Relaxed point defects in Al5O3N3 (Pmm2)

Each is one defect in a periodic cell, named by the atoms that it adds and removes. Nearby atoms may have rearranged, and its site needn't be the most stable one. Unless it was free, the lattice is the bulk crystal's, which may come from another functional.

One N vacancy (Al40N23O24, charge +3), loosely relaxed in r2SCAN:
87
Lattice="-6.1171 0 -8.7376 -6.1171 0 8.7376 -6.1171 9.2857 0" pbc="T T T"
O -7.653 2.887 -7.791
O -10.759 6.366 -7.825
Al -7.941 1.528 -6.768
Al -10.714 7.665 -6.575
N -12.232 7.635 -5.488
N -9.196 7.703 -5.496
N -9.141 1.606 -5.44
O -9.137 4.65 -5.054
Al -9.098 3.16 -4.261
Al -12.231 6.063 -4.324
Al -9.175 6.177 -4.341
Al -12.233 8.878 -4.148
O -10.682 2.868 -3.375
O -13.743 6.417 -3.381
O -10.721 6.417 -3.38
O -7.668 6.484 -3.375
N -13.774 9.246 -3.269
N -10.693 9.246 -3.268
O -7.667 2.907 -3.146
O -4.569 2.907 -3.145
Al -6.119 3.867 -3.002
Al -10.7 1.538 -2.195
Al -7.658 7.791 -2.19
Al -7.663 1.461 -2.141
Al -4.571 1.462 -2.141
Al -13.778 7.68 -2.128
Al -10.687 7.68 -2.128
N -9.192 1.538 -1.079
N -6.117 1.538 -1.101
N -3.042 1.537 -1.079
N -12.235 1.563 -1.118
O -6.117 4.522 -1.099
N -15.302 7.705 -1.086
N -12.233 7.708 -1.084
N -9.164 7.705 -1.086
N -6.116 7.702 -1.142
O -9.13 4.658 -0.77
O -12.233 4.656 -0.719
Al -3.087 3.136 -0.052
Al -6.115 6.101 -0.133
Al -12.235 3.118 -0.035
Al -9.15 3.136 -0.05
Al -6.118 3.079 -0.016
Al -15.293 6.153 0.023
Al -12.232 6.162 0.047
Al -9.172 6.152 0.022
Al -15.274 9.256 -0.021
Al -12.233 9.278 0.021
Al -9.192 9.256 -0.022
O -10.701 2.887 0.948
O -7.589 6.366 0.913
O -7.632 2.897 0.952
O -4.604 2.898 0.951
O -13.773 6.425 0.985
O -10.691 6.426 0.985
N -7.661 0.029 1.117
N -4.57 0.029 1.118
N -16.849 9.254 1.103
N -7.617 9.255 1.104
Al -10.41 1.528 1.971
Al -7.618 1.59 2.2
Al -4.615 1.591 2.199
Al -7.633 7.665 2.163
Al -13.775 7.752 2.184
Al -10.689 7.752 2.184
N -12.232 7.728 3.235
N -9.152 7.702 3.241
N -9.209 1.607 3.298
N -6.116 1.59 3.274
O -6.117 4.588 3.621
O -9.213 4.649 3.683
O -12.233 4.609 4.199
Al -6.116 0.014 4.346
Al -15.293 9.266 4.339
Al -9.173 9.264 4.338
Al -6.117 3.105 4.429
Al -9.171 6.176 4.396
Al -12.231 6.277 4.403
Al -9.255 3.161 4.478
N -7.656 0.016 5.437
N -4.577 0.016 5.437
O -7.67 2.868 5.363
O -10.678 6.484 5.363
Al -7.652 1.539 6.542
Al -10.69 7.791 6.548
O -9.222 4.658 7.967
Al -12.233 9.271 8.686

One N vacancy (Al40N23O24, charge -3), loosely relaxed in r2SCAN:
87
Lattice="-6.1171 0 -8.7376 -6.1171 0 8.7376 -6.1171 9.2857 0" pbc="T T T"
O -7.652 2.753 -7.699
O -10.697 6.5 -7.718
Al -10.734 7.884 -6.478
Al -7.576 1.385 -6.37
N -9.251 1.622 -5.473
N -12.236 7.469 -5.488
N -9.151 7.696 -5.466
O -9.185 4.661 -5.027
Al -6.104 3.131 -4.592
Al -12.232 9.21 -4.599
Al -9.019 0.029 -4.438
Al -3.223 0.03 -4.441
Al -9.163 3.109 -4.359
Al -12.234 6.088 -4.323
Al -9.183 6.198 -4.331
O -7.601 2.833 -3.447
O -4.621 2.841 -3.434
O -10.691 2.863 -3.359
O -7.657 6.449 -3.358
O -13.761 6.388 -3.34
O -10.707 6.389 -3.341
N -13.714 9.26 -3.195
N -10.754 9.263 -3.188
Al -10.681 1.532 -2.176
Al -7.611 1.537 -2.204
Al -4.619 1.539 -2.199
Al -13.741 7.736 -2.159
Al -10.725 7.736 -2.158
Al -7.669 7.781 -2.174
N -12.234 1.591 -1.138
N -9.147 1.601 -1.119
N -6.117 1.607 -1.084
N -3.084 1.602 -1.115
N -15.277 7.688 -1.097
N -12.234 7.666 -1.06
N -9.19 7.688 -1.096
N -6.117 7.705 -1.139
O -12.235 4.592 -0.577
O -9.185 4.637 -0.6
O -6.114 4.693 -0.62
Al -9.172 0.011 -0.04
Al -6.117 0.002 -0.025
Al -3.063 0.01 -0.042
Al -6.116 3.134 0.037
Al -12.231 3.042 0.126
Al -9.199 3.082 0.082
Al -3.032 3.081 0.087
Al -12.234 6.148 0.082
Al -15.308 6.192 0.081
Al -9.159 6.19 0.078
Al -6.115 6.236 0.09
N -10.709 0.006 0.987
O -10.693 2.756 1.034
O -7.633 2.859 0.994
O -4.601 2.858 0.996
O -13.761 6.439 1.023
O -10.704 6.438 1.021
O -7.653 6.494 1.02
N -7.646 9.284 0.984
N -7.643 0.006 1.087
N -4.591 0.005 1.086
Al -7.635 1.54 2.194
Al -4.599 1.538 2.193
Al -13.766 7.771 2.211
Al -10.702 7.77 2.209
Al -7.619 7.875 2.256
Al -10.78 1.395 2.378
N -9.097 1.625 3.268
N -6.116 1.557 3.272
N -9.199 7.697 3.272
N -12.233 7.751 3.278
O -6.116 4.557 3.705
O -9.165 4.662 3.71
O -12.238 4.764 3.673
Al -6.117 0.013 4.383
Al -6.115 3.048 4.43
Al -9.181 3.111 4.381
Al -12.235 6.245 4.439
Al -9.167 6.198 4.407
N -7.692 0.012 5.447
N -4.542 0.011 5.448
O -7.655 2.865 5.38
O -10.693 6.449 5.378
Al -7.668 1.533 6.561
Al -10.681 7.779 6.565
O -9.164 4.637 8.146
Al -6.117 0.007 8.676

One N vacancy (Al40N23O24, charge +2, atomic moments summing to 0.3 μB), loosely relaxed in r2SCAN:
87
Lattice="-6.1171 0 -8.7376 -6.1171 0 8.7376 -6.1171 9.2857 0" pbc="T T T"
O -7.635 2.852 -7.764
O -10.756 6.356 -7.837
Al -7.729 1.506 -6.64
Al -10.718 7.665 -6.589
N -9.119 1.601 -5.452
N -12.233 7.64 -5.497
N -9.196 7.696 -5.503
O -9.132 4.647 -5.051
Al -9.093 3.147 -4.276
Al -12.232 6.106 -4.324
Al -9.179 6.176 -4.343
Al -12.233 9.046 -4.281
O -10.682 2.863 -3.387
O -13.752 6.418 -3.379
O -10.713 6.419 -3.379
O -7.671 6.486 -3.374
N -13.765 9.261 -3.287
N -10.702 9.262 -3.287
O -7.669 2.912 -3.143
O -4.565 2.912 -3.142
Al -6.118 3.861 -3
Al -10.7 1.541 -2.196
Al -13.764 7.709 -2.156
Al -10.701 7.71 -2.155
Al -7.664 7.798 -2.193
Al -7.667 1.463 -2.141
Al -4.567 1.463 -2.141
N -6.116 7.694 -1.154
N -9.194 1.536 -1.082
N -6.117 1.537 -1.101
N -3.039 1.537 -1.082
N -12.234 1.561 -1.121
O -6.117 4.516 -1.1
N -15.291 7.709 -1.097
N -12.233 7.709 -1.091
N -9.174 7.71 -1.098
O -12.233 4.644 -0.706
O -9.145 4.63 -0.734
Al -6.116 6.099 -0.139
Al -12.234 3.106 -0.012
Al -9.175 3.107 -0.003
Al -6.117 3.072 -0.009
Al -3.06 3.107 -0.003
Al -15.285 6.151 0.008
Al -12.232 6.163 0.035
Al -9.18 6.151 0.008
Al -15.287 9.266 -0.004
Al -12.233 9.273 0.022
Al -9.179 9.266 -0.004
O -7.592 6.357 0.9
O -10.717 2.852 0.974
O -7.629 2.891 0.957
O -4.606 2.891 0.957
O -13.77 6.424 0.981
O -10.695 6.424 0.981
N -7.658 0.023 1.114
N -4.574 0.023 1.114
N -16.843 9.24 1.09
N -7.623 9.24 1.09
Al -10.621 1.506 2.097
Al -7.631 7.666 2.149
Al -7.651 1.58 2.199
Al -4.583 1.58 2.199
Al -13.775 7.752 2.177
Al -10.69 7.752 2.177
N -12.233 7.728 3.234
N -9.153 7.695 3.235
N -9.231 1.6 3.286
N -6.117 1.595 3.258
O -6.116 4.615 3.64
O -9.218 4.646 3.686
O -12.233 4.617 4.208
Al -6.116 0.024 4.337
Al -15.298 9.271 4.328
Al -9.168 9.271 4.328
Al -6.117 3.113 4.413
Al -9.168 6.175 4.395
Al -12.232 6.284 4.409
Al -9.259 3.146 4.462
N -7.657 0.02 5.429
N -4.576 0.02 5.43
O -7.67 2.864 5.351
O -10.676 6.486 5.364
Al -7.651 1.542 6.542
Al -10.684 7.798 6.545
O -9.205 4.63 8.004
Al -12.233 9.262 8.689

One N vacancy (Al40N23O24, charge -2, atomic moments summing to 0.3 μB), loosely relaxed in r2SCAN:
87
Lattice="-6.1171 0 -8.7376 -6.1171 0 8.7376 -6.1171 9.2857 0" pbc="T T T"
O -7.663 2.849 -7.735
O -10.704 6.615 -7.725
Al -7.638 1.52 -6.545
Al -10.705 8.007 -6.488
N -9.179 1.562 -5.464
N -6.161 1.636 -5.446
N -12.278 7.647 -5.445
N -9.131 7.648 -5.446
O -9.186 4.605 -5.037
Al -12.179 9.285 -4.451
Al -9.164 -0.001 -4.365
Al -9.179 3.08 -4.312
Al -6.12 3.136 -4.346
Al -12.235 6.148 -4.345
Al -9.172 6.149 -4.345
O -10.706 2.822 -3.358
O -7.639 2.879 -3.364
O -4.589 2.878 -3.373
O -13.754 6.405 -3.364
O -10.703 6.406 -3.372
O -7.653 6.406 -3.364
N -4.588 -0.001 -3.253
N -13.728 9.285 -3.291
Al -7.624 1.533 -2.19
Al -4.588 1.54 -2.187
Al -10.704 7.744 -2.186
Al -13.74 7.751 -2.189
Al -7.668 7.751 -2.189
Al -10.705 1.5 -2.125
N -12.281 1.608 -1.136
N -9.13 1.609 -1.137
N -6.105 1.59 -1.103
N -3.072 1.591 -1.102
N -15.245 7.675 -1.136
N -12.22 7.693 -1.102
N -9.188 7.694 -1.102
N -6.162 7.675 -1.136
O -12.202 4.609 -0.601
O -9.208 4.609 -0.602
O -6.086 4.675 -0.601
Al -9.276 0 -0.021
Al -6.116 -0.001 -0.021
Al -3.06 -0.001 -0.02
Al -18.25 9.284 -0.019
Al -12.225 3.052 0.073
Al -9.186 3.053 0.072
Al -6.116 3.117 0.051
Al -3.062 3.117 0.052
Al -15.3 6.231 0.073
Al -12.23 6.167 0.052
Al -9.177 6.167 0.052
Al -6.107 6.231 0.073
O -10.705 2.668 1.012
O -7.632 2.85 1.003
O -4.59 2.842 1.009
O -13.746 6.434 1.004
O -10.704 6.443 1.009
O -7.661 6.433 1.004
N -4.588 -0.001 1.093
N -13.739 9.285 1.081
N -7.672 9.285 1.082
Al -10.706 1.276 2.25
Al -7.656 1.52 2.192
Al -4.589 1.519 2.203
Al -13.771 7.763 2.193
Al -10.704 7.766 2.203
Al -7.636 7.763 2.192
N -9.132 1.637 3.292
N -6.116 1.561 3.274
N -12.231 7.723 3.274
N -9.177 7.722 3.274
O -6.105 4.604 3.7
O -12.222 4.68 3.701
O -9.186 4.68 3.701
Al -9.23 -0.001 4.287
Al -6.128 -0.001 4.374
Al -9.174 3.135 4.393
Al -6.116 3.08 4.426
Al -12.23 6.205 4.426
Al -9.176 6.204 4.427
N -7.681 -0.001 5.447
O -7.655 2.879 5.374
O -10.703 6.462 5.38
N -4.587 -0.001 5.465
Al -7.669 1.533 6.549
Al -10.704 7.784 6.614
O -9.208 4.675 8.137

One Al vacancy (Al39N24O24, charge -3), loosely relaxed in r2SCAN:
87
Lattice="-6.1171 0 -8.7376 -6.1171 0 8.7376 -6.1171 9.2857 0" pbc="T T T"
O -10.695 6.43 -7.742
O -7.919 2.936 -7.561
Al -7.64 1.584 -6.578
Al -10.744 7.764 -6.524
N -6.117 1.611 -5.476
N -9.168 7.676 -5.492
N -12.234 7.851 -5.53
N -9.187 1.536 -5.45
O -9.226 4.628 -4.995
Al -6.117 0.001 -4.425
Al -6.117 3.121 -4.379
Al -9.174 3.071 -4.34
Al -9.229 6.176 -4.318
O -10.669 2.766 -3.362
O -7.635 2.877 -3.39
O -4.6 2.877 -3.391
O -7.654 6.426 -3.381
N -7.653 0.038 -3.29
N -4.582 0.038 -3.29
Al -12.234 5.556 -3.165
O -13.834 6.453 -3.237
O -10.634 6.453 -3.237
Al -7.65 1.559 -2.194
Al -4.585 1.559 -2.193
Al -7.637 7.744 -2.168
Al -13.784 7.847 -2.16
Al -10.683 7.847 -2.16
Al -10.72 1.481 -2.128
O -12.232 5.115 -1.47
N -12.235 1.366 -1.2
N -9.15 1.58 -1.108
N -6.117 1.607 -1.125
N -3.085 1.58 -1.108
N -15.306 7.748 -1.083
N -9.162 7.748 -1.083
N -6.116 7.658 -1.095
N -12.234 7.842 -1.119
O -9.108 4.659 -0.727
O -6.117 4.653 -0.683
Al -12.233 6.18 -0.139
Al -12.235 0.021 -0.004
Al -9.193 0.037 0.006
Al -3.042 0.036 0.006
Al -6.117 0.057 -0.004
Al -9.19 3.136 0.043
Al -6.117 3.118 0.017
Al -3.045 3.136 0.043
Al -15.301 6.18 0.007
Al -9.166 6.18 0.007
Al -6.117 6.175 0.052
O -13.723 6.411 0.908
O -10.744 6.411 0.908
O -7.598 2.851 0.986
O -4.636 2.851 0.987
O -7.655 6.428 0.996
N -10.694 0.008 1.094
N -4.59 -0.001 1.099
N -1.542 0.008 1.094
N -13.761 9.285 1.099
O -10.434 2.937 1.175
Al -7.667 1.539 2.189
Al -4.568 1.539 2.19
Al -10.711 1.586 2.158
Al -13.761 7.716 2.158
Al -10.706 7.717 2.158
Al -7.608 7.764 2.213
N -12.234 7.689 3.238
N -9.183 7.677 3.245
N -9.165 1.535 3.288
N -6.118 1.546 3.261
O -9.124 4.628 3.741
O -12.234 4.67 3.694
O -6.117 4.62 4.146
Al -15.294 9.262 4.34
Al -9.174 9.262 4.339
Al -9.178 3.071 4.397
Al -12.233 6.186 4.415
Al -9.121 6.175 4.419
Al -12.234 9.251 4.362
Al -6.118 2.976 4.479
O -7.684 2.767 5.376
O -10.694 6.424 5.357
N -13.778 9.237 5.437
N -10.689 9.236 5.437
Al -7.632 1.482 6.61
Al -10.713 7.743 6.57
O -9.243 4.659 8.011

One Al vacancy (Al39N24O24, charge -2, atomic moments summing to 0.7 μB), loosely relaxed in r2SCAN:
87
Lattice="-6.1171 0 -8.7376 -6.1171 0 8.7376 -6.1171 9.2857 0" pbc="T T T"
Al -12.234 9.229 -8.665
O -10.69 6.437 -7.739
O -7.859 2.882 -7.635
Al -7.636 1.577 -6.567
Al -10.737 7.758 -6.511
N -6.117 1.616 -5.465
N -9.16 7.686 -5.484
N -12.234 7.864 -5.533
N -9.186 1.547 -5.448
O -9.221 4.636 -5.012
Al -6.117 0.005 -4.418
Al -6.118 3.131 -4.373
Al -9.182 9.268 -4.394
Al -9.167 3.088 -4.344
Al -9.231 6.177 -4.318
O -10.677 2.785 -3.365
O -7.636 2.886 -3.385
O -4.599 2.885 -3.385
O -7.654 6.427 -3.383
N -7.654 0.044 -3.283
N -4.581 0.044 -3.284
Al -12.234 5.552 -3.158
O -13.831 6.45 -3.235
O -10.636 6.45 -3.235
Al -10.64 1.498 -2.164
Al -7.636 1.566 -2.191
Al -4.599 1.566 -2.191
Al -7.649 7.729 -2.166
Al -13.779 7.844 -2.16
Al -10.688 7.845 -2.161
O -12.233 5.089 -1.466
N -9.139 1.584 -1.101
N -6.117 1.614 -1.112
N -3.096 1.584 -1.101
N -15.302 7.747 -1.082
N -9.166 7.747 -1.082
N -6.116 7.682 -1.097
N -12.234 7.834 -1.116
O -9.113 4.658 -0.727
O -6.117 4.667 -0.681
Al -12.233 6.167 -0.138
Al -9.175 0.03 0.009
Al -3.059 0.031 0.009
Al -6.117 0.052 -0.004
Al -9.182 3.141 0.049
Al -6.118 3.132 0.025
Al -3.053 3.141 0.049
Al -15.295 6.177 0.011
Al -9.172 6.177 0.01
Al -6.116 6.18 0.069
O -13.72 6.407 0.911
O -10.747 6.408 0.911
O -7.604 2.859 0.993
O -4.632 2.86 0.994
O -7.66 6.436 0.999
N -10.678 0.004 1.096
N -7.639 0 1.104
N -4.595 0 1.103
N -1.556 0.004 1.095
O -10.494 2.884 1.102
Al -7.667 1.541 2.188
Al -4.568 1.541 2.189
Al -10.716 1.578 2.17
Al -13.757 7.713 2.159
Al -10.71 7.714 2.159
Al -7.613 7.757 2.226
N -12.233 7.692 3.243
N -9.166 1.547 3.289
N -6.117 1.548 3.259
N -9.19 7.686 3.253
O -9.13 4.635 3.725
O -12.234 4.672 3.684
O -6.117 4.637 4.136
Al -12.233 9.251 4.347
Al -9.169 9.268 4.343
Al -6.118 2.994 4.447
Al -9.186 3.088 4.393
Al -12.233 6.184 4.411
Al -9.119 6.176 4.419
O -7.676 2.786 5.374
O -10.694 6.426 5.355
N -13.761 9.248 5.459
N -10.706 9.247 5.458
Al -7.711 1.499 6.574
Al -10.7 7.729 6.572
N -6.117 1.28 7.488
O -9.238 4.658 8.012

One interstitial N atom (Al40N25O24, charge +1), loosely relaxed in r2SCAN:
89
Lattice="-6.1171 0 -8.7376 -6.1171 0 8.7376 -6.1171 9.2857 0" pbc="T T T"
Al -12.245 9.284 -8.714
O -7.673 2.828 -7.724
O -10.714 6.412 -7.723
Al -7.671 1.507 -6.53
Al -10.715 7.728 -6.521
N -6.128 1.527 -5.458
N -9.185 1.573 -5.438
N -12.245 7.685 -5.447
N -9.184 7.702 -5.438
O -8.961 4.638 -4.988
Al -9.177 3.095 -4.297
Al -12.243 6.161 -4.31
Al -9.176 6.181 -4.297
Al -12.244 9.234 -4.35
Al -9.185 9.281 -4.347
Al -6.127 2.92 -4.24
O -10.708 2.872 -3.358
O -13.78 6.405 -3.358
O -10.707 6.404 -3.357
O -7.645 2.828 -3.327
O -4.609 2.828 -3.326
O -7.643 6.446 -3.329
N -13.772 9.266 -3.246
N -10.717 9.265 -3.246
Al -10.717 1.549 -2.144
Al -7.661 1.495 -2.123
Al -4.595 1.495 -2.122
Al -13.772 7.728 -2.144
Al -10.716 7.727 -2.144
Al -7.659 7.779 -2.124
N -12.245 1.575 -1.073
N -9.189 1.566 -1.075
N -6.128 1.562 -1.069
N -3.066 1.566 -1.075
N -15.3 7.709 -1.075
N -12.244 7.7 -1.072
N -9.187 7.709 -1.075
N -6.127 7.714 -1.068
O -9.196 4.638 -0.671
O -6.128 4.637 -0.683
O -12.244 4.638 -0.645
Al -15.304 9.281 0.019
Al -12.244 9.278 0.022
Al -9.186 9.28 0.019
Al -12.246 3.11 0.076
Al -9.184 3.109 0.052
Al -6.128 3.114 0.056
Al -3.074 3.109 0.051
Al -15.306 6.165 0.051
Al -12.244 6.166 0.078
Al -9.182 6.166 0.053
Al -6.126 6.161 0.056
O -10.701 2.827 1.015
O -7.659 2.862 1.015
O -4.599 2.863 1.015
O -13.789 6.449 1.015
O -10.7 6.448 1.016
O -7.656 6.411 1.015
N -7.659 0.011 1.122
N -4.596 0.011 1.124
N -16.831 9.264 1.124
N -7.66 9.264 1.125
Al -10.703 1.506 2.207
Al -7.658 1.545 2.216
Al -4.599 1.547 2.216
Al -7.656 7.728 2.216
Al -13.787 7.77 2.208
Al -10.701 7.77 2.208
O -12.246 4.631 2.38
N -9.189 1.574 3.299
N -6.129 1.591 3.29
N -12.244 7.748 3.279
N -9.187 7.702 3.3
N -12.239 4.637 3.595
O -6.127 4.637 3.693
O -9.413 4.638 3.75
Al -6.127 0.041 4.387
Al -9.197 3.095 4.442
Al -6.128 3.114 4.428
Al -9.195 6.181 4.441
Al -9.187 9.281 4.391
Al -12.242 6.355 4.496
O -7.665 2.872 5.38
O -10.725 6.447 5.412
N -7.654 0.01 5.492
N -4.601 0.01 5.494
Al -7.655 1.548 6.593
Al -10.712 7.779 6.615
O -9.178 4.637 8.065

One interstitial N atom (Al40N25O24, charge +3), loosely relaxed in r2SCAN:
89
Lattice="-6.1171 0 -8.7376 -6.1171 0 8.7376 -6.1171 9.2857 0" pbc="T T T"
O -7.627 2.859 -7.755
O -10.696 6.405 -7.761
Al -7.64 1.52 -6.581
Al -10.722 7.679 -6.515
N -9.175 1.539 -5.517
N -6.13 1.517 -5.475
N -12.241 7.701 -5.461
N -9.175 7.707 -5.471
O -9.174 4.658 -5.131
Al -9.175 3.11 -4.466
Al -6.084 3.116 -4.449
Al -12.238 6.143 -4.361
Al -12.227 9.258 -4.384
Al -9.175 9.268 -4.353
Al -9.174 6.156 -4.35
O -10.728 2.871 -3.502
O -7.621 2.868 -3.506
O -13.815 6.365 -3.454
O -4.581 2.881 -3.419
O -10.711 6.404 -3.398
O -7.637 6.403 -3.398
N -4.602 0.015 -3.261
N -13.791 9.265 -3.265
Al -10.896 1.559 -2.362
Al -7.455 1.559 -2.363
Al -4.582 1.573 -2.172
Al -13.774 7.678 -2.217
Al -10.719 7.738 -2.205
Al -7.63 7.738 -2.205
N -9.158 3.41 -1.463
N -9.168 2.273 -1.199
N -12.187 1.604 -1.087
N -6.164 1.604 -1.087
N -3.058 1.585 -1.113
N -15.292 7.647 -1.125
N -12.251 7.687 -1.14
N -9.175 7.709 -1.148
N -6.098 7.686 -1.14
O -12.119 4.632 -0.68
O -6.235 4.631 -0.682
Al -12.236 9.261 -0.053
Al -3.057 0.014 -0.042
Al -3.059 3.099 0.042
O -9.18 4.604 -0.024
Al -15.291 6.077 0.036
Al -12.232 6.168 0.018
Al -6.116 6.166 0.017
Al -12.163 3.14 0.115
Al -6.188 3.139 0.115
Al -9.174 6.316 0.061
Al -15.292 8.925 0.185
N -4.597 0.001 1.048
N -1.518 0.001 1.048
O -4.608 2.86 0.984
O -13.771 6.407 0.976
O -10.72 6.472 0.997
O -7.629 6.47 0.996
N -16.833 9.24 1.082
N -13.751 9.241 1.082
O -10.722 2.91 1.243
O -7.629 2.911 1.244
Al -9.176 3.839 1.541
Al -10.723 1.439 2.219
Al -7.627 1.44 2.22
Al -4.593 1.52 2.157
Al -13.744 7.681 2.224
Al -10.721 7.791 2.179
Al -7.628 7.79 2.179
N -9.174 7.694 3.221
N -9.175 1.541 3.26
N -6.102 1.517 3.264
O -9.175 4.51 3.314
N -12.225 7.701 3.277
O -12.148 4.649 3.581
O -6.201 4.649 3.582
Al -6.147 3.116 4.29
Al -9.175 6.109 4.254
Al -9.175 9.267 4.318
Al -9.175 3.053 4.392
Al -12.229 6.142 4.377
Al -12.239 9.258 4.354
O -7.652 2.881 5.319
O -10.652 6.365 5.284
N -7.631 0.014 5.477
N -10.675 9.266 5.473
Al -10.692 7.678 6.521
Al -7.652 1.572 6.565
O -9.177 4.595 7.99
Al -12.23 9.261 8.685

One interstitial N atom (Al40N25O24, charge -1), loosely relaxed in r2SCAN:
89
Lattice="-6.1171 0 -8.7376 -6.1171 0 8.7376 -6.1171 9.2857 0" pbc="T T T"
O -7.615 2.873 -7.748
O -10.678 6.401 -7.717
Al -7.618 1.566 -6.534
Al -10.695 7.703 -6.49
N -9.16 1.596 -5.485
N -6.068 1.588 -5.504
N -12.212 7.716 -5.435
N -9.158 7.694 -5.429
O -9.16 4.659 -5.01
Al -9.158 0.023 -4.385
Al -6.09 0.029 -4.386
Al -6.066 3.131 -4.389
Al -9.159 3.115 -4.301
Al -12.229 6.192 -4.298
Al -9.157 6.176 -4.274
O -10.761 2.843 -3.49
O -7.558 2.843 -3.489
O -4.564 2.869 -3.388
O -13.755 6.451 -3.36
N -7.611 0.012 -3.328
N -4.569 0.026 -3.27
O -10.695 6.451 -3.337
O -7.619 6.451 -3.336
Al -10.638 1.573 -2.191
Al -7.68 1.572 -2.191
Al -4.586 1.561 -2.171
Al -13.772 7.801 -2.168
Al -10.698 7.793 -2.158
Al -7.617 7.793 -2.157
N -9.158 2.414 -1.406
N -9.159 0.897 -1.205
N -12.199 1.589 -1.1
N -6.117 1.589 -1.1
N -3.042 1.601 -1.107
N -15.275 7.574 -1.081
N -12.231 7.74 -1.092
N -6.084 7.739 -1.092
N -9.158 7.815 -1.093
O -12.202 4.665 -0.659
O -6.117 4.664 -0.658
O -9.161 4.895 -0.617
Al -12.189 0.023 0
Al -6.127 0.023 0.001
Al -3.041 0.067 0.009
Al -12.189 3.118 0.023
Al -6.129 3.117 0.024
Al -3.041 3.094 0.048
Al -15.274 6.1 0.044
Al -12.22 6.202 0.044
Al -6.094 6.201 0.044
Al -9.159 3.38 0.103
Al -9.157 6.377 0.109
Al -15.275 9.056 0.125
O -10.665 2.872 1.007
O -7.654 2.874 1.007
O -4.585 2.874 0.989
O -13.753 6.402 1.021
O -10.717 6.514 1.021
O -7.598 6.513 1.021
N -4.578 0.038 1.106
N -1.504 0.038 1.106
N -16.82 9.229 1.167
N -13.731 9.229 1.168
Al -10.664 1.524 2.175
Al -7.652 1.524 2.175
Al -4.583 1.567 2.203
Al -13.737 7.703 2.248
Al -10.706 7.807 2.23
Al -7.609 7.807 2.23
N -6.132 1.588 3.234
N -9.158 1.579 3.269
N -12.22 7.714 3.303
N -9.158 7.727 3.264
O -12.18 4.685 3.672
O -9.159 4.657 3.69
O -6.138 4.686 3.671
Al -6.135 3.132 4.347
Al -9.157 0.012 4.37
Al -6.11 0.028 4.35
Al -9.159 3.12 4.4
Al -12.202 6.191 4.44
Al -9.157 6.192 4.413
O -7.637 2.869 5.35
N -4.589 0.012 5.409
O -10.676 6.451 5.377
N -7.629 0.026 5.468
Al -7.614 1.562 6.567
Al -10.659 7.801 6.569
O -9.159 4.594 8.033

One interstitial N atom (Al40N25O24, charge -3), loosely relaxed in r2SCAN:
89
Lattice="-6.1171 0 -8.7376 -6.1171 0 8.7376 -6.1171 9.2857 0" pbc="T T T"
Al -6.121 0.004 -8.68
O -7.608 2.844 -7.759
O -10.76 6.438 -7.72
Al -7.597 1.553 -6.516
Al -10.762 7.735 -6.482
N -6.068 1.677 -5.469
N -9.221 7.608 -5.468
N -9.091 1.55 -5.44
N -12.313 7.778 -5.443
O -10.123 4.345 -5.051
N -7.646 4.642 -4.825
Al -6.119 3.457 -4.45
Al -9.17 5.827 -4.451
Al -6.136 0.084 -4.362
Al -8.894 3.246 -4.373
Al -9.154 9.201 -4.362
Al -12.417 6.211 -4.299
O -4.492 2.891 -3.406
O -10.797 6.395 -3.404
N -4.586 0 -3.28
O -7.467 2.742 -3.286
O -13.927 6.418 -3.344
O -7.822 6.543 -3.283
O -10.499 2.829 -3.243
N -13.775 9.256 -3.245
Al -4.556 1.572 -2.222
Al -13.839 7.709 -2.181
Al -10.734 7.714 -2.222
Al -10.643 1.52 -2.131
Al -7.599 1.482 -2.132
Al -7.69 7.804 -2.13
N -6.055 1.546 -1.071
N -3.02 1.583 -1.112
N -12.271 7.7 -1.112
N -9.235 7.738 -1.071
N -9.121 1.545 -1.031
N -12.183 1.555 -1.048
N -15.342 7.729 -1.048
N -6.167 7.74 -1.03
O -12.222 4.629 -0.637
O -9.169 4.646 -0.611
O -6.121 4.639 -0.61
Al -3.069 0.017 0.004
Al -3.01 3.103 0.023
Al -12.28 6.182 0.024
Al -12.22 9.266 0.004
Al -12.175 3.091 0.058
Al -9.114 3.098 0.07
Al -6.061 3.083 0.052
Al -15.349 6.194 0.058
Al -9.228 6.201 0.052
Al -6.175 6.187 0.071
Al -15.286 9.28 0.056
O -10.646 2.847 1.018
O -7.584 2.83 1.008
O -4.522 2.831 0.985
O -13.8 6.439 0.979
O -10.767 6.453 0.985
O -7.706 6.452 1.009
N -4.586 0 1.118
N -1.551 0.003 1.133
N -13.739 9.279 1.132
N -16.82 9.285 1.159
Al -4.497 1.535 2.224
Al -13.809 7.73 2.223
Al -10.792 7.751 2.223
Al -10.645 1.549 2.254
Al -7.553 1.542 2.25
Al -7.737 7.74 2.251
N -9.094 1.507 3.294
N -5.998 1.638 3.289
N -9.292 7.645 3.289
N -12.314 7.734 3.298
O -8.89 4.526 3.607
O -6.4 4.758 3.61
O -11.284 4.938 3.688
Al -5.617 3.387 4.258
Al -9.675 5.894 4.257
Al -6.104 0.038 4.388
Al -8.988 3.074 4.437
Al -12.515 6.037 4.367
Al -9.186 9.246 4.388
O -7.479 2.866 5.393
N -7.633 0.029 5.494
N -4.587 -0.001 5.507
O -10.911 6.455 5.492
Al -7.569 1.576 6.557
Al -10.764 7.763 6.605
O -9.186 4.655 8.1
